Relaxed structures from a DFT study of a free-standing 0.69 nm thick (11-20) film of Os (P63/mmc); 5 atomic layers

They can include metastable forms, forms that only their symmetry keeps from distorting, and reference structures, such as a clean host or a free molecule. Many lattices were held, and may come from another functional.

A film (10 Os atoms), relaxed in PBEsol:
10
Lattice="4.3192 0 0 0 4.7467 0 0 0 20.5" pbc="T T F"
Os 1.08 0.657 7.662
Os 3.239 4.09 7.662
Os 3.239 1.687 8.879
Os 1.08 3.059 8.879
Os 1.08 0.755 10.25
Os 3.239 3.992 10.25
Os 3.239 1.687 11.621
Os 1.08 3.059 11.621
Os 1.08 0.657 12.838
Os 3.239 4.09 12.838

A film (10 Os atoms), relaxed in r2SCAN:
10
Lattice="4.3192 0 0 0 4.7467 0 0 0 20.5" pbc="T T F"
Os 1.08 0.648 7.645
Os 3.239 4.099 7.645
Os 3.239 1.691 8.87
Os 1.08 3.056 8.87
Os 1.08 0.762 10.25
Os 3.239 3.985 10.25
Os 3.239 1.691 11.63
Os 1.08 3.056 11.63
Os 1.08 0.648 12.855
Os 3.239 4.099 12.855
